Relaxed structures from a DFT study of the etch step *AlCl + *O + HF(g) + H2O(g) → *AlCl-F + *O-H + H2O(g) (HF splitting its H-F bond over AlCl and O, with H2O as the proton's relay) on chlorinated α-Al2O3(0001), with 5.1 terminal Cl and 5.1 bridging OH per nm²

They can include metastable forms, forms that only their symmetry keeps from distorting, and reference structures, such as a clean host or a free molecule. Many lattices were held, and may come from another functional. Learned potentials proposed many of the starting structures, and made any amorphous part.

A slab (56 Al, 14 Cl, 1 F, 17 H and 85 O atoms), relaxed in r2SCAN+rVV10 with the first 49 atoms held:
173
Lattice="12.5758 0 0 -6.2879 10.891 0 0 0 27.5" pbc="T T F"
Cl 7.958 1.451 6
Cl 3.473 2.996 6
Cl -1.035 4.543 6
Cl 7.07 6.114 6
Cl 2.557 7.667 6
Cl -1.926 9.218 6
Cl 6.163 10.778 6
H 1.761 1.189 7.833
H 9.84 2.75 7.829
H 5.354 4.301 7.833
H 0.86 5.86 7.831
H -3.632 7.416 7.831
H 4.453 8.972 7.831
H -0.038 10.528 7.832
Al 7.937 1.525 8.087
Al 3.446 3.079 8.087
Al -1.046 4.635 8.087
Al 7.04 6.192 8.087
Al 2.547 7.748 8.087
Al -1.944 9.303 8.087
Al 6.141 10.86 8.087
O 1.212 1.088 8.631
O 9.296 2.645 8.631
O 4.805 4.2 8.631
O 0.312 5.756 8.629
O -4.177 7.312 8.631
O 3.905 8.868 8.629
O -0.585 10.424 8.63
O 10.987 0.624 8.8
O 3.785 1.535 8.829
O 6.496 2.179 8.801
O -0.706 3.09 8.828
O 2.005 3.735 8.8
O 7.377 4.646 8.828
O -2.487 5.291 8.801
O 2.886 6.202 8.827
O 5.598 6.847 8.8
O -1.605 7.758 8.828
O 1.106 8.403 8.801
O 6.479 9.314 8.828
O -3.385 9.959 8.801
O 1.988 10.87 8.827
Al 5.338 1.126 9.641
Al 0.847 2.682 9.64
Al 8.931 4.238 9.641
Al 4.44 5.794 9.639
Al -0.051 7.349 9.64
Al -4.543 8.906 9.64
Al 3.542 10.462 9.64
Al 2.734 0.52 9.984
Al 10.817 2.078 9.983
Al 6.326 3.633 9.983
Al 1.835 5.188 9.984
Al -2.657 6.743 9.983
Al 5.43 8.298 9.984
Al 0.937 9.856 9.982
O 4.307 0.08 10.88
O 6.744 0.545 10.906
O 9.609 0.962 10.919
O -0.184 1.636 10.88
O 2.253 2.103 10.912
O 5.115 2.52 10.92
O 7.9 3.193 10.873
O 10.34 3.66 10.909
O 0.626 4.073 10.923
O 3.407 4.747 10.881
O 5.842 5.215 10.906
O 8.713 5.633 10.92
O -1.082 6.305 10.879
O 1.355 6.772 10.91
O 4.219 7.189 10.92
O 7.004 7.857 10.88
O -3.136 8.325 10.91
O -0.271 8.743 10.923
O 2.51 9.416 10.879
O 4.948 9.881 10.909
O -4.763 10.3 10.921
Al 12.562 0.002 11.73
Al 8.069 1.563 11.729
Al 3.58 3.116 11.736
Al -0.915 4.674 11.734
Al 7.173 6.222 11.739
Al 2.681 7.785 11.733
Al -1.812 9.336 11.734
Al 5.405 1.032 12.236
Al 0.912 2.586 12.237
Al 8.996 4.146 12.243
Al 4.51 5.696 12.239
Al 0.013 7.255 12.24
Al -4.471 8.8 12.241
Al 3.608 10.372 12.238
O 7.45 4.75 13.035
O 6.563 9.406 13.048
O 8.356 0.074 13.056
O 11.225 0.492 13.066
O 1.089 0.959 13.105
O 3.865 1.628 13.058
O 6.726 2.041 13.053
O 9.176 2.506 13.073
O -0.623 3.18 13.069
O 2.235 3.598 13.073
O 4.682 4.064 13.103
O -2.255 5.149 13.07
O 0.193 5.613 13.084
O 2.97 6.298 13.051
O 5.83 6.715 13.063
O 8.277 7.177 13.112
O -1.523 7.851 13.059
O 1.34 8.273 13.073
O 3.777 8.739 13.099
O -3.151 9.821 13.063
O -0.711 10.293 13.098
Al 2.665 0.508 13.997
Al 10.726 2.084 13.998
Al 6.274 3.626 14.01
Al 1.759 5.186 13.984
Al -2.73 6.723 14.039
Al 5.354 8.291 13.987
Al 0.859 9.867 13.993
Al 8.136 1.494 14.322
Al 3.657 3.023 14.329
Al -0.862 4.583 14.329
Al 7.241 6.124 14.333
Al 2.747 7.697 14.327
Al -1.743 9.242 14.324
Al 6.341 10.796 14.317
O 9.685 1.059 15.141
O 6.989 0.433 15.19
O 2.496 1.974 15.192
O 5.199 2.614 15.167
O 7.779 3.115 15.225
O -2.004 3.522 15.212
O 0.699 4.177 15.175
O 6.066 5.093 15.179
O 8.76 5.706 15.177
O 1.595 6.638 15.17
O 4.296 7.288 15.154
O -2.898 8.203 15.192
O -0.186 8.852 15.162
O 5.184 9.747 15.168
O -4.687 10.394 15.155
O 3.269 4.62 15.329
O -1.205 6.19 15.276
O 6.863 7.733 15.334
O -2.117 10.842 15.311
O -0.317 1.488 15.354
O 2.387 9.287 15.372
Al 1.03 2.61 15.838
Al 0.132 7.281 15.85
Al 5.53 1.064 15.891
Al 4.624 5.737 15.878
Al -4.353 8.843 15.883
Al 3.745 10.41 15.872
H 11.704 1.353 16.143
H 7.302 2.965 16.063
Al 9.187 4.228 16.061
H 2.711 4.535 16.122
H -1.686 5.962 16.132
H 6.308 7.639 16.129
H 1.802 9.189 16.144
H -2.631 10.726 16.131
F -2.351 5.24 17.222
Cl 8.416 3.25 17.937
Cl 5.293 0.97 17.973
Cl 1.017 2.613 17.987
Cl 4.526 5.785 17.972
Cl 0.154 7.278 17.954
Cl -4.43 8.898 17.976
Cl 3.902 10.603 17.961
H -1.743 4.637 18.332
H -0.656 3.475 18.762
H 10.325 3.333 19.033
O -1.478 3.952 19.073

A slab (56 Al, 14 Cl, 1 F, 17 H and 85 O atoms), relaxed in r2SCAN+rVV10 with the first 49 atoms held:
173
Lattice="12.5758 0 0 -6.2879 10.891 0 0 0 27.5" pbc="T T F"
Cl 7.958 1.451 6
Cl 3.473 2.996 6
Cl -1.035 4.543 6
Cl 7.07 6.114 6
Cl 2.557 7.667 6
Cl -1.926 9.218 6
Cl 6.163 10.778 6
H 1.761 1.189 7.833
H 9.84 2.75 7.829
H 5.354 4.301 7.833
H 0.86 5.86 7.831
H -3.632 7.416 7.831
H 4.453 8.972 7.831
H -0.038 10.528 7.832
Al 7.937 1.525 8.087
Al 3.446 3.079 8.087
Al -1.046 4.635 8.087
Al 7.04 6.192 8.087
Al 2.547 7.748 8.087
Al -1.944 9.303 8.087
Al 6.141 10.86 8.087
O 1.212 1.088 8.631
O 9.296 2.645 8.631
O 4.805 4.2 8.631
O 0.312 5.756 8.629
O -4.177 7.312 8.631
O 3.905 8.868 8.629
O -0.585 10.424 8.63
O 10.987 0.624 8.8
O 3.785 1.535 8.829
O 6.496 2.179 8.801
O -0.706 3.09 8.828
O 2.005 3.735 8.8
O 7.377 4.646 8.828
O -2.487 5.291 8.801
O 2.886 6.202 8.827
O 5.598 6.847 8.8
O -1.605 7.758 8.828
O 1.106 8.403 8.801
O 6.479 9.314 8.828
O -3.385 9.959 8.801
O 1.988 10.87 8.827
Al 5.338 1.126 9.641
Al 0.847 2.682 9.64
Al 8.931 4.238 9.641
Al 4.44 5.794 9.639
Al -0.051 7.349 9.64
Al -4.543 8.906 9.64
Al 3.542 10.462 9.64
Al 2.735 0.52 9.984
Al 10.818 2.077 9.984
Al 6.327 3.632 9.985
Al 1.836 5.187 9.985
Al -2.659 6.747 9.983
Al 5.428 8.298 9.982
Al 0.935 9.856 9.981
O 4.31 0.08 10.874
O 6.748 0.546 10.906
O 9.611 0.964 10.922
O -0.189 1.638 10.888
O 2.25 2.103 10.909
O 5.12 2.521 10.916
O 7.905 3.192 10.877
O 10.341 3.662 10.916
O 0.621 4.069 10.928
O 3.408 4.745 10.878
O 5.844 5.217 10.904
O 8.718 5.633 10.924
O -1.09 6.304 10.883
O 1.35 6.768 10.904
O 4.216 7.189 10.916
O 7.002 7.86 10.877
O -3.137 8.328 10.906
O -0.274 8.742 10.92
O 2.51 9.416 10.876
O 4.948 9.882 10.908
O -4.763 10.3 10.92
Al 8.07 1.559 11.735
Al 3.582 3.113 11.734
Al -0.917 4.678 11.732
Al 7.173 6.228 11.731
Al 2.676 7.779 11.729
Al -1.812 9.34 11.733
Al 6.278 10.889 11.735
Al 5.415 1.035 12.236
Al 0.911 2.589 12.245
Al 8.991 4.151 12.248
Al 4.51 5.695 12.239
Al 0.009 7.26 12.242
Al -4.473 8.806 12.242
Al 3.602 10.358 12.231
O 3.875 1.634 13.038
O 7.449 4.758 13.033
O 2.967 6.292 13.046
O 8.368 0.084 13.063
O 11.225 0.476 13.063
O 1.086 0.958 13.099
O 6.739 2.048 13.052
O 9.193 2.517 13.092
O -0.646 3.177 13.097
O 2.235 3.602 13.07
O 4.688 4.066 13.1
O -2.263 5.13 13.118
O 0.188 5.61 13.074
O 5.825 6.727 13.054
O 8.276 7.186 13.101
O -1.531 7.848 13.06
O 1.34 8.272 13.054
O 3.778 8.739 13.095
O 6.562 9.414 13.058
O -3.149 9.826 13.055
O -0.704 10.295 13.091
Al 10.739 2.021 13.944
Al 2.677 0.512 13.985
Al 6.283 3.634 14.023
Al 1.758 5.18 13.997
Al 5.346 8.304 13.999
Al 0.864 9.864 14.004
Al -2.736 6.744 14.064
Al 8.137 1.51 14.337
Al 3.678 3.027 14.322
Al -0.851 4.628 14.322
Al 7.21 6.153 14.308
Al 2.734 7.687 14.316
Al -1.74 9.251 14.324
Al -6.221 10.808 14.34
O 4.283 7.293 15.148
O -0.193 8.844 15.143
O 6.997 0.439 15.193
O 9.703 1.076 15.162
O 2.523 1.963 15.15
O 5.211 2.614 15.165
O 7.791 3.126 15.234
O 0.672 4.16 15.157
O 6.057 5.109 15.167
O 8.719 5.768 15.168
O 1.574 6.633 15.152
O -2.903 8.224 15.196
O 5.178 9.773 15.191
O -4.675 10.402 15.158
O 10.515 3.549 15.303
O 3.265 4.611 15.345
O -1.217 6.177 15.317
O 6.841 7.755 15.318
O 2.36 9.28 15.317
O -2.106 10.851 15.297
O -0.284 1.52 15.363
Al 5.54 1.068 15.904
Al 1.104 2.623 15.855
Al 4.617 5.746 15.888
Al 0.123 7.285 15.87
Al -4.362 8.848 15.891
Al 3.709 10.395 15.868
H 7.314 2.995 16.088
H 6.309 7.644 16.127
H 1.834 9.148 16.13
H -2.623 10.74 16.115
H -0.791 1.422 16.213
H -1.714 3.161 16.15
Al 9.008 4.405 16.208
H 2.756 4.481 16.17
H -1.689 5.869 16.204
F -2.332 5.182 17.194
O 11.028 2.234 17.544
Cl 1.395 2.861 17.938
Cl 7.926 3.693 17.95
Cl 0.284 7.434 17.949
Cl 5.299 0.916 17.975
H 10.293 1.749 17.957
Cl 4.552 5.835 17.972
Cl -4.529 8.87 17.975
Cl 3.473 10.321 17.967
H -0.944 2.537 18.241

A slab (56 Al, 14 Cl, 1 F, 17 H and 85 O atoms), relaxed in r2SCAN+rVV10 with the first 49 atoms held:
173
Lattice="12.5758 0 0 -6.2879 10.891 0 0 0 27.5" pbc="T T F"
Cl 7.958 1.451 6
Cl 3.473 2.996 6
Cl -1.035 4.543 6
Cl 7.07 6.114 6
Cl 2.557 7.667 6
Cl -1.926 9.218 6
Cl 6.163 10.778 6
H 1.761 1.189 7.833
H 9.84 2.75 7.829
H 5.354 4.301 7.833
H 0.86 5.86 7.831
H -3.632 7.416 7.831
H 4.453 8.972 7.831
H -0.038 10.528 7.832
Al 7.937 1.525 8.087
Al 3.446 3.079 8.087
Al -1.046 4.635 8.087
Al 7.04 6.192 8.087
Al 2.547 7.748 8.087
Al -1.944 9.303 8.087
Al 6.141 10.86 8.087
O 1.212 1.088 8.631
O 9.296 2.645 8.631
O 4.805 4.2 8.631
O 0.312 5.756 8.629
O -4.177 7.312 8.631
O 3.905 8.868 8.629
O -0.585 10.424 8.63
O 10.987 0.624 8.8
O 3.785 1.535 8.829
O 6.496 2.179 8.801
O -0.706 3.09 8.828
O 2.005 3.735 8.8
O 7.377 4.646 8.828
O -2.487 5.291 8.801
O 2.886 6.202 8.827
O 5.598 6.847 8.8
O -1.605 7.758 8.828
O 1.106 8.403 8.801
O 6.479 9.314 8.828
O -3.385 9.959 8.801
O 1.988 10.87 8.827
Al 5.338 1.126 9.641
Al 0.847 2.682 9.64
Al 8.931 4.238 9.641
Al 4.44 5.794 9.639
Al -0.051 7.349 9.64
Al -4.543 8.906 9.64
Al 3.542 10.462 9.64
Al 2.733 0.521 9.985
Al 10.818 2.077 9.983
Al 6.326 3.633 9.985
Al 1.836 5.188 9.983
Al -2.658 6.744 9.983
Al 5.431 8.297 9.986
Al 0.936 9.856 9.982
O 4.305 0.082 10.881
O 6.743 0.546 10.904
O 9.609 0.962 10.916
O -0.183 1.635 10.88
O 2.253 2.103 10.913
O 5.114 2.519 10.922
O 7.901 3.193 10.875
O 10.34 3.661 10.908
O 0.626 4.073 10.92
O 3.409 4.747 10.879
O 5.846 5.213 10.91
O 8.713 5.634 10.922
O -1.085 6.306 10.875
O 1.354 6.772 10.905
O 4.221 7.188 10.919
O 7.007 7.856 10.884
O -3.137 8.326 10.912
O -0.273 8.744 10.922
O 2.511 9.415 10.877
O 4.949 9.88 10.909
O -4.763 10.299 10.922
Al 12.563 0.001 11.732
Al 8.069 1.561 11.728
Al 3.578 3.118 11.74
Al -0.913 4.677 11.726
Al 7.175 6.222 11.745
Al 2.68 7.783 11.73
Al -1.812 9.34 11.735
Al 5.401 1.035 12.237
Al 0.911 2.585 12.238
Al 9 4.143 12.243
Al 4.513 5.697 12.24
Al 0.011 7.259 12.236
Al -4.47 8.801 12.246
Al 3.609 10.367 12.237
O 7.464 4.75 13.05
O 2.97 6.297 13.045
O 8.357 0.072 13.051
O 11.224 0.487 13.063
O 1.089 0.959 13.107
O 3.861 1.63 13.068
O 6.726 2.042 13.05
O 9.178 2.502 13.073
O -0.631 3.18 13.06
O 2.236 3.598 13.07
O 4.68 4.065 13.103
O -2.258 5.153 13.075
O 0.188 5.617 13.07
O 5.836 6.713 13.064
O 8.283 7.175 13.125
O -1.524 7.854 13.059
O 1.341 8.271 13.064
O 3.782 8.736 13.097
O 6.566 9.405 13.054
O -3.153 9.826 13.068
O -0.712 10.295 13.094
Al 2.659 0.516 14.009
Al 10.729 2.075 13.995
Al 6.271 3.624 14.001
Al 1.753 5.189 13.973
Al -2.719 6.732 14.046
Al 5.357 8.288 13.991
Al 0.861 9.862 13.99
Al 8.137 1.483 14.318
Al 3.65 3.026 14.341
Al -0.867 4.581 14.31
Al 7.256 6.123 14.347
Al 2.753 7.693 14.323
Al -1.746 9.253 14.323
Al 6.338 10.797 14.322
O 9.686 1.054 15.145
O 0.692 4.186 15.141
O 6.987 0.428 15.18
O 2.48 1.988 15.214
O 5.202 2.616 15.167
O 7.79 3.09 15.233
O -2.019 3.524 15.205
O 6.076 5.087 15.175
O 8.787 5.723 15.223
O 1.596 6.639 15.161
O 4.3 7.281 15.152
O -2.895 8.211 15.195
O -0.191 8.856 15.151
O 5.183 9.747 15.175
O -4.689 10.396 15.164
O -0.324 1.494 15.332
O 3.271 4.624 15.334
O -1.193 6.193 15.276
O 6.866 7.73 15.339
O 2.379 9.282 15.348
O -2.119 10.853 15.317
Al 0.145 7.296 15.846
Al 5.538 1.066 15.893
Al 1.007 2.635 15.856
Al 4.634 5.731 15.881
Al -4.352 8.844 15.888
Al 3.736 10.4 15.876
Al 9.154 4.207 16.047
H 11.708 1.378 16.132
H 7.264 3.002 16.054
H 2.71 4.545 16.125
H -1.619 5.928 16.141
H 6.315 7.634 16.137
H 1.825 9.177 16.143
H -2.63 10.735 16.139
O -2.046 4.98 17.353
H -1.283 4.41 17.575
Cl 0.668 2.833 17.942
Cl 7.994 3.766 17.915
Cl 0.183 7.343 17.946
Cl 5.359 0.98 17.977
Cl 4.563 5.777 17.973
Cl -4.424 8.849 17.981
Cl 3.735 10.512 17.967
H -2.364 5.411 18.193
H 8.624 5.296 19.246
F -3.234 5.876 19.455

A slab (56 Al, 14 Cl, 1 F, 17 H and 85 O atoms), relaxed in r2SCAN+rVV10 with the first 49 atoms held:
173
Lattice="12.5758 0 0 -6.2879 10.891 0 0 0 27.5" pbc="T T F"
Cl 7.958 1.451 6
Cl 3.473 2.996 6
Cl -1.035 4.543 6
Cl 7.07 6.114 6
Cl 2.557 7.667 6
Cl -1.926 9.218 6
Cl 6.163 10.778 6
H 1.761 1.189 7.833
H 9.84 2.75 7.829
H 5.354 4.301 7.833
H 0.86 5.86 7.831
H -3.632 7.416 7.831
H 4.453 8.972 7.831
H -0.038 10.528 7.832
Al 7.937 1.525 8.087
Al 3.446 3.079 8.087
Al -1.046 4.635 8.087
Al 7.04 6.192 8.087
Al 2.547 7.748 8.087
Al -1.944 9.303 8.087
Al 6.141 10.86 8.087
O 1.212 1.088 8.631
O 9.296 2.645 8.631
O 4.805 4.2 8.631
O 0.312 5.756 8.629
O -4.177 7.312 8.631
O 3.905 8.868 8.629
O -0.585 10.424 8.63
O 10.987 0.624 8.8
O 3.785 1.535 8.829
O 6.496 2.179 8.801
O -0.706 3.09 8.828
O 2.005 3.735 8.8
O 7.377 4.646 8.828
O -2.487 5.291 8.801
O 2.886 6.202 8.827
O 5.598 6.847 8.8
O -1.605 7.758 8.828
O 1.106 8.403 8.801
O 6.479 9.314 8.828
O -3.385 9.959 8.801
O 1.988 10.87 8.827
Al 5.338 1.126 9.641
Al 0.847 2.682 9.64
Al 8.931 4.238 9.641
Al 4.44 5.794 9.639
Al -0.051 7.349 9.64
Al -4.543 8.906 9.64
Al 3.542 10.462 9.64
Al 2.735 0.518 9.985
Al 10.819 2.075 9.983
Al 6.328 3.631 9.985
Al 1.836 5.187 9.982
Al -2.657 6.746 9.984
Al 5.428 8.3 9.982
Al 0.935 9.858 9.984
O 4.31 0.081 10.878
O 6.746 0.551 10.914
O 9.608 0.967 10.921
O -0.182 1.632 10.876
O 2.255 2.101 10.909
O 5.119 2.52 10.926
O 7.9 3.193 10.882
O 10.336 3.659 10.911
O 0.629 4.075 10.918
O 3.411 4.746 10.879
O 5.846 5.214 10.909
O 8.711 5.63 10.922
O -1.083 6.303 10.878
O 1.355 6.77 10.908
O 4.218 7.187 10.919
O 7.002 7.857 10.873
O -3.136 8.325 10.909
O -0.273 8.742 10.923
O 2.508 9.417 10.878
O 4.942 9.883 10.903
O -4.761 10.299 10.919
Al 8.072 1.562 11.743
Al 3.578 3.111 11.737
Al -0.91 4.669 11.728
Al 7.173 6.231 11.727
Al 2.679 7.785 11.729
Al -1.812 9.341 11.739
Al 6.274 10.889 11.733
Al 5.405 1.031 12.245
Al 0.92 2.574 12.24
Al 8.997 4.148 12.242
Al 4.505 5.696 12.232
Al 0.011 7.256 12.238
Al -4.473 8.814 12.245
Al 3.607 10.368 12.236
O -0.622 3.18 13.039
O 6.543 9.409 13.021
O 8.36 0.078 13.056
O 11.22 0.49 13.06
O 1.09 0.95 13.104
O 3.868 1.622 13.062
O 6.731 2.054 13.081
O 9.165 2.516 13.102
O 2.243 3.595 13.062
O 4.677 4.069 13.106
O 7.455 4.743 13.059
O -2.255 5.16 13.077
O 0.189 5.621 13.088
O 2.971 6.293 13.054
O 5.825 6.714 13.06
O 8.273 7.178 13.092
O -1.521 7.845 13.066
O 1.342 8.268 13.063
O 3.776 8.733 13.096
O -3.143 9.817 13.062
O -0.707 10.287 13.091
Al 2.66 0.485 14.033
Al 10.745 2.062 13.978
Al 6.248 3.634 13.999
Al 1.759 5.178 13.98
Al -2.735 6.749 14.017
Al 5.36 8.305 13.986
Al 0.858 9.857 13.99
Al 8.134 1.481 14.349
Al 3.645 3.002 14.33
Al -0.835 4.573 14.313
Al 7.226 6.163 14.312
Al 2.739 7.696 14.321
Al -1.747 9.252 14.34
Al -6.227 10.786 14.325
O -1.989 3.507 15.15
O 0.713 4.156 15.134
O -0.186 8.831 15.148
O -4.702 10.321 15.117
O 6.981 0.415 15.174
O 9.691 1.06 15.156
O 2.487 1.961 15.188
O 5.203 2.621 15.17
O 6.078 5.102 15.18
O 8.757 5.736 15.162
O 1.595 6.631 15.171
O 4.291 7.291 15.163
O -2.888 8.189 15.201
O 5.167 9.754 15.166
O -0.308 1.49 15.348
O 3.268 4.604 15.343
O 6.859 7.784 15.288
O 2.371 9.282 15.345
O -2.11 10.841 15.331
O 7.805 3.073 15.412
O -1.199 6.138 15.362
Al 4.611 5.73 15.84
Al 5.533 1.057 15.894
Al 1.04 2.614 15.886
Al 9.173 4.194 15.862
Al 0.143 7.281 15.874
Al 3.728 10.398 15.877
Al -4.282 8.846 16.041
H 11.707 1.383 16.137
H 2.699 4.501 16.128
H 6.288 7.645 16.061
H 1.805 9.183 16.133
H 7.215 3.06 16.202
H -1.653 5.914 16.207
H -2.617 10.668 16.183
H 8.469 6.557 17.265
O 8.082 7.44 17.441
F 6.897 3.863 17.759
Cl 9.772 4.73 17.849
Cl -3.663 10.063 17.799
H 6.095 4.352 17.905
Cl 5.577 1.046 17.984
Cl 1.01 2.79 17.971
Cl 4.584 5.724 17.971
Cl 0.187 7.376 17.968
Cl 3.741 10.439 17.972
H -4.118 7.756 18.277

A slab (56 Al, 14 Cl, 1 F, 17 H and 85 O atoms), relaxed in r2SCAN+rVV10 with the first 49 atoms held:
173
Lattice="12.5758 0 0 -6.2879 10.891 0 0 0 27.5" pbc="T T F"
Cl 7.958 1.451 6
Cl 3.473 2.996 6
Cl -1.035 4.543 6
Cl 7.07 6.114 6
Cl 2.557 7.667 6
Cl -1.926 9.218 6
Cl 6.163 10.778 6
H 1.761 1.189 7.833
H 9.84 2.75 7.829
H 5.354 4.301 7.833
H 0.86 5.86 7.831
H -3.632 7.416 7.831
H 4.453 8.972 7.831
H -0.038 10.528 7.832
Al 7.937 1.525 8.087
Al 3.446 3.079 8.087
Al -1.046 4.635 8.087
Al 7.04 6.192 8.087
Al 2.547 7.748 8.087
Al -1.944 9.303 8.087
Al 6.141 10.86 8.087
O 1.212 1.088 8.631
O 9.296 2.645 8.631
O 4.805 4.2 8.631
O 0.312 5.756 8.629
O -4.177 7.312 8.631
O 3.905 8.868 8.629
O -0.585 10.424 8.63
O 10.987 0.624 8.8
O 3.785 1.535 8.829
O 6.496 2.179 8.801
O -0.706 3.09 8.828
O 2.005 3.735 8.8
O 7.377 4.646 8.828
O -2.487 5.291 8.801
O 2.886 6.202 8.827
O 5.598 6.847 8.8
O -1.605 7.758 8.828
O 1.106 8.403 8.801
O 6.479 9.314 8.828
O -3.385 9.959 8.801
O 1.988 10.87 8.827
Al 5.338 1.126 9.641
Al 0.847 2.682 9.64
Al 8.931 4.238 9.641
Al 4.44 5.794 9.639
Al -0.051 7.349 9.64
Al -4.543 8.906 9.64
Al 3.542 10.462 9.64
Al 2.734 0.519 9.983
Al 10.817 2.076 9.983
Al 6.328 3.632 9.987
Al 1.836 5.188 9.982
Al -2.656 6.744 9.984
Al 5.428 8.299 9.983
Al 0.937 9.857 9.985
O 4.309 0.08 10.876
O 6.747 0.551 10.916
O 9.608 0.964 10.923
O -0.183 1.633 10.874
O 2.254 2.1 10.905
O 5.121 2.52 10.923
O 7.898 3.193 10.884
O 10.335 3.658 10.908
O 0.628 4.076 10.914
O 3.412 4.747 10.877
O 5.847 5.216 10.912
O 8.709 5.631 10.924
O -1.082 6.303 10.876
O 1.356 6.771 10.908
O 4.221 7.188 10.921
O 7.001 7.859 10.878
O -3.137 8.324 10.908
O -0.272 8.743 10.921
O 2.51 9.417 10.88
O 4.946 9.881 10.908
O -4.763 10.297 10.92
Al 12.561 0.002 11.73
Al 8.072 1.562 11.749
Al 3.579 3.114 11.732
Al -0.912 4.669 11.727
Al 7.171 6.23 11.737
Al 2.681 7.783 11.734
Al -1.812 9.34 11.731
Al 5.411 1.034 12.243
Al 0.918 2.582 12.233
Al 8.994 4.146 12.243
Al 4.509 5.696 12.24
Al 0.017 7.255 12.239
Al -4.475 8.808 12.238
Al 3.603 10.367 12.239
O 3.868 1.626 13.05
O -0.621 3.181 13.034
O 8.358 0.079 13.066
O 11.222 0.486 13.059
O 1.087 0.951 13.092
O 6.73 2.051 13.086
O 9.165 2.513 13.098
O 2.241 3.595 13.051
O 4.682 4.065 13.103
O 7.449 4.739 13.065
O -2.252 5.158 13.065
O 0.191 5.62 13.089
O 2.971 6.297 13.05
O 5.829 6.715 13.073
O 8.27 7.178 13.098
O -1.522 7.845 13.055
O 1.342 8.271 13.065
O 3.778 8.737 13.101
O 6.56 9.402 13.055
O -3.15 9.819 13.058
O -0.707 10.291 13.095
Al 2.664 0.509 13.996
Al 10.745 2.065 13.976
Al 6.248 3.63 14.022
Al 1.765 5.176 13.986
Al -2.733 6.735 14.005
Al 5.349 8.297 14.004
Al 0.862 9.86 14.003
Al 3.647 3.011 14.323
Al -0.833 4.575 14.314
Al 7.227 6.137 14.33
Al 2.739 7.693 14.326
Al -1.738 9.245 14.322
Al -6.235 10.802 14.322
Al 8.132 1.489 14.36
O -1.985 3.506 15.139
O 0.71 4.159 15.141
O 8.774 5.725 15.148
O -0.191 8.833 15.149
O -4.688 10.391 15.146
O 6.98 0.425 15.201
O 9.694 1.058 15.155
O 2.487 1.967 15.173
O 5.193 2.612 15.172
O 6.054 5.105 15.204
O 1.588 6.635 15.169
O 4.293 7.29 15.161
O -2.894 8.194 15.177
O 5.184 9.753 15.177
O -0.314 1.499 15.329
O 3.253 4.606 15.292
O 2.374 9.284 15.346
O -2.122 10.841 15.297
O 7.797 3.088 15.392
O -1.209 6.149 15.353
O 6.886 7.726 15.354
Al 5.524 1.062 15.909
Al 1.041 2.614 15.881
Al 9.181 4.191 15.862
Al 4.579 5.731 15.878
Al 0.14 7.282 15.881
Al -4.335 8.854 15.874
Al 3.736 10.398 15.882
H 11.707 1.402 16.123
H 2.716 4.513 16.102
H 1.827 9.174 16.146
H -2.616 10.727 16.131
H 7.233 3.112 16.22
H -1.691 5.959 16.188
H 6.408 7.536 16.18
F 6.743 3.602 17.655
H 6.821 4.571 17.829
Cl 9.756 4.601 17.873
Cl 4.065 5.733 17.937
Cl 5.251 0.835 17.971
Cl 0.976 2.66 17.969
O 7.002 6.049 17.976
Cl 0.144 7.377 17.97
Cl -4.287 8.986 17.974
Cl 3.718 10.449 17.974
H 7.914 6.255 18.24
H 6.413 6.4 18.659
